Relaxed surfaces of Al4SnO7 (Pmn21)

Miller indices refer to the conventional cell with roughly a = 12.8 Å, b = 5.2 Å, c = 5.1 Å. A slab's termination, or an adsorbate's site, needn't be the most stable one. Unless it was free, the lattice is the bulk crystal's, which may come from another functional.

A (100) slab (16 Al, 28 O and 4 Sn atoms), relaxed in r2SCAN:
48
Lattice="5.1775 0 0 0 9.9318 0 0 0 26.92" pbc="T T F"
O 1.667 3.103 7.181
Sn 3.271 4.219 7.241
Al 0.869 2.512 8.589
O 4.338 3.034 8.748
O 4.333 7.634 8.77
O 1.403 5.771 8.858
Al 0.78 7.341 8.947
O 0.929 0.855 8.998
O 1.862 8.305 9.911
O 1.866 3.279 9.961
Al 3.494 2.561 10.238
Al 3.449 7.5 10.242
Al 1.68 0.122 10.317
Al 1.748 4.985 10.375
O 3.29 0.838 10.645
O 3.294 5.783 10.757
O 4.127 3.277 11.649
O 4.125 8.271 11.598
O 0.816 5.416 11.817
Al 4.298 0.008 11.891
O 0.848 0.411 11.876
Al 4.298 4.943 11.978
O 3.583 0.508 13.423
Sn 1.745 1.687 13.437
O 3.583 5.474 13.497
Sn 1.745 6.653 13.483
Al 4.298 9.909 14.942
Al 4.298 4.974 15.029
O 0.848 5.377 15.044
O 0.816 0.45 15.103
O 4.125 3.305 15.322
O 4.127 8.243 15.271
O 3.294 0.817 16.163
O 3.29 5.804 16.275
Al 1.748 0.019 16.545
Al 1.68 5.088 16.603
Al 3.449 2.534 16.678
Al 3.494 7.526 16.682
O 1.862 3.339 17.009
O 1.866 8.245 16.959
O 0.929 5.821 17.922
Al 0.78 2.375 17.973
O 1.403 0.805 18.062
O 4.333 2.668 18.15
O 4.338 8 18.172
Al 0.869 7.478 18.331
O 1.667 8.069 19.739
Sn 3.271 9.185 19.679

A (100) slab (8 Al, 14 O and 2 Sn atoms), relaxed in r2SCAN with the first 10 atoms held:
24
Lattice="4.9659 0 0 0 5.1775 0 0 0 25.3937" pbc="T T F"
Al 2.413 3.486 10.228
Al 4.896 1.692 10.372
O 4.133 3.291 10.68
O 1.665 4.165 11.591
O 4.551 0.841 11.897
Al 0 4.298 11.934
Sn 3.277 1.728 13.46
O 4.467 3.571 13.46
O 4.551 0.841 15.023
Al 0 4.298 14.986
O 1.904 1.692 7.152
Sn 0.767 3.283 7.282
Al 2.469 0.909 8.584
O 2.064 4.349 8.712
O 4.143 1.112 8.953
O 1.649 1.885 9.926
O 1.665 4.1 15.29
O 4.125 3.29 16.206
Al 4.894 1.724 16.548
Al 2.402 3.433 16.675
O 1.656 1.819 16.954
Al 2.548 0.703 17.962
O 4.15 1.169 17.981
O 2.09 4.294 18.129

A (210) slab (24 Al, 42 O and 6 Sn atoms), relaxed in r2SCAN with the first 24 atoms held:
72
Lattice="4.9659 0 0 0 16.34 0 0 0 25.7215" pbc="T T F"
Al 0 11.321 11.145
O 2.068 3.147 11.198
O 4.133 9.713 11.161
O 1.665 10.971 11.26
Al 2.413 1.428 11.506
O 4.133 0.955 11.643
Al 2.413 9.486 11.598
O 1.984 5.907 12.101
Sn 3.277 14.154 12.195
Al 2.483 4.266 12.506
O 4.551 12.383 12.5
O 4.148 4.084 12.826
O 1.665 0.805 12.896
Al 0 0.623 13.216
O 2.068 8.846 13.222
Sn 0.794 7.075 13.527
O 4.467 15.322 13.62
O 1.65 3.934 14.079
Al 4.896 11.743 14.124
Al 4.896 3.461 14.215
O 4.551 1.742 14.524
O 4.148 10.258 14.462
Al 2.483 9.908 14.576
O 1.65 11.515 14.561
O 1.725 5.823 6.808
O 1.9 0.052 7.324
O 4.278 14.063 7.789
Al 2.625 4.81 7.855
Al 0.503 6.404 7.875
Al 3.008 15.292 8.046
O 4.309 5.089 8.108
Sn 3.124 12.231 8.125
O 2.111 3.102 8.232
Al 2.299 1.362 8.385
O 0.051 7.984 8.401
O 3.84 0.433 8.837
O 2.031 13.944 8.857
Al 0.337 13.819 9.234
O 1.706 5.568 9.352
O 4.634 12.22 9.639
Sn 0.442 3.789 9.737
O 1.538 0.889 10.002
Al 4.901 8.289 10.096
Al 4.889 0.235 10.215
Al 2.448 6.626 10.592
O 1.649 8.223 10.622
O 4.827 14.855 10.555
O 4.115 6.925 10.782
O 1.632 14.304 14.939
O 4.132 13.006 15.1
Al 4.931 14.603 15.129
O 2.344 6.374 15.167
Al 2.406 4.654 15.506
Al 2.418 12.94 15.625
O 4.021 4 15.72
Sn 2.925 1.1 15.984
O 2.151 9.009 16.083
O 4.189 15.661 16.369
Al 2.82 7.41 16.488
O 1.357 4.456 16.884
O 4.514 7.285 16.864
Al 4.782 3.527 17.336
O 2.534 13.245 17.321
O 4.594 1.787 17.49
Sn 0.641 8.998 17.596
O 1.826 16.14 17.614
Al 0.525 5.937 17.675
Al 2.986 14.825 17.847
Al 0.142 0.079 17.867
O 1.795 7.166 17.933
O 4.383 4.837 18.397
O 4.208 15.406 18.914

A (101) slab (24 Al, 42 O and 6 Sn atoms), relaxed in r2SCAN with the first 24 atoms held:
72
Lattice="5.1775 0 0 0 13.5805 0 0 0 27.5487" pbc="T T F"
O 1.886 4.508 11.762
O 3.291 11.298 11.762
Sn 1.728 0.618 11.981
Sn 3.45 7.408 11.981
Al 3.486 3.942 12.36
Al 1.692 10.732 12.36
O 4.336 5.487 12.596
O 0.841 12.278 12.596
Al 0.879 5.37 12.995
Al 4.298 12.16 12.995
O 3.571 0.182 13.089
O 1.607 6.973 13.089
O 0.841 1.606 13.739
O 4.336 8.397 13.739
O 3.291 2.891 13.795
O 1.886 9.682 13.795
Al 4.298 1.421 14.111
Al 0.879 8.211 14.111
O 1.012 4.441 14.42
O 4.165 11.232 14.42
Al 1.692 2.899 14.618
Al 3.486 9.689 14.618
O 4.165 1.131 15.787
O 1.012 7.921 15.787
O 2.125 6.406 6.835
O 3.052 13.196 6.835
Sn 1.997 1.645 7.331
Sn 3.18 8.435 7.331
Al 3.227 5.424 7.812
Al 1.951 12.215 7.812
O 3.885 3.866 7.893
O 1.293 10.656 7.893
O 4.439 6.663 8.078
O 0.738 13.453 8.078
Al 0.98 6.581 8.186
Al 4.197 13.371 8.186
O 3.656 1.364 8.698
O 1.522 8.155 8.698
Al 4.502 2.833 9.142
O 1.927 5.387 9.117
Al 0.676 9.623 9.142
O 3.25 12.178 9.117
O 1.051 2.745 9.328
O 4.126 9.536 9.328
Al 2.033 3.951 10.11
Al 3.145 10.741 10.11
O 3.699 3.36 10.642
O 1.478 10.15 10.642
O 1.85 2.631 16.377
O 3.328 9.421 16.377
Al 3.382 1.925 17.065
Al 1.795 8.715 17.065
Sn 3.476 5.362 17.167
Sn 1.702 12.152 17.167
O 4.333 3.336 17.558
O 0.845 10.127 17.558
Al 0.886 3.209 17.913
Al 4.292 10 17.913
O 3.09 0.563 18.094
O 1.633 4.785 18.14
O 2.087 7.353 18.094
O 3.544 11.576 18.14
O 4.492 6.204 18.905
O 0.685 12.994 18.905
Al 1.073 6.191 19.1
Al 4.105 12.981 19.1
O 1.225 2.166 19.202
O 3.953 8.956 19.202
Al 1.895 0.633 19.518
Al 3.283 7.423 19.518
O 2.051 6.635 20.452
O 3.127 13.426 20.452

A (111) slab (24 Al, 42 O and 6 Sn atoms), relaxed in r2SCAN with the first 28 atoms held:
72
Lattice="7.174 0 0 3.4374 13.1382 0 0 0 25.8715" pbc="T T F"
Al 7.72 3.932 10.894
O 7.094 10.029 10.9
Al 4.706 3.642 11.384
O 6.36 0.402 11.495
O 1.399 5.306 11.637
O 6.389 3.194 11.836
O 4.734 8.826 11.804
Al 9.977 11.836 11.909
O 8.573 8.313 12.489
Al 7.72 9.873 12.579
Al 6.54 1.635 12.742
O 3.656 3.703 12.831
O 4.332 11.557 12.757
Sn 2.416 0.006 12.889
O 8.728 11.203 12.884
Al 2.354 4.935 13.081
Al 4.706 9.862 13.148
O 0.895 1.426 13.61
O 3.224 6.364 13.635
O 6.389 10.007 13.767
O 5.291 1.662 13.903
Al 2.354 7.872 13.913
Sn 5.377 6.25 14.036
O 1.297 4.252 14.232
Al 4.282 2.954 14.342
O 3.656 9.051 14.348
Al 1.269 2.665 14.832
O 6.36 12.562 14.943
Sn 4.262 7.847 7.333
O 5.099 6.273 8.021
O 2.55 1.177 8.274
O 9.16 9.902 8.347
O 4.602 11.726 8.329
Al 5.986 12.64 8.491
Al 3.571 10.453 8.903
O 4.747 9.109 9.028
O 7.518 12.219 9.178
Sn 5.792 0.834 9.487
O 7.103 4.626 9.458
Al 5.805 5.764 9.529
Al 2.758 2.149 9.625
Al 8.255 10.675 9.629
O 6.623 7.264 10.219
O 4.356 2.247 10.266
O 9.869 11.12 10.34
Al 5.762 8.768 10.462
O 4.575 5.138 10.595
Sn 8.73 7.103 10.564
O 1.576 2.578 10.693
O 5.145 4.321 15.054
O 2.956 2.184 15.224
O 8.435 7.78 15.342
Al 6.649 10.891 15.318
O 5.372 7.439 15.847
Al 4.437 8.918 16.03
O 8.225 10.602 16.033
Al 3.296 0.669 16.142
O 5.254 10.413 16.185
O 7.437 2.635 16.322
Al 6.12 4.013 16.534
Al 7.005 7.052 16.573
Sn 10.102 11.525 16.566
Al 8.59 8.981 16.688
O 7.026 5.4 16.845
O 4.825 0.385 16.905
O 3.076 9.352 17.066
O 2.197 0.766 17.461
O 5.006 3.228 17.598
Al 0.799 1.62 17.665
O 7.422 8.278 17.687
Al 5.312 1.623 17.967
O 6.765 1.285 18.782
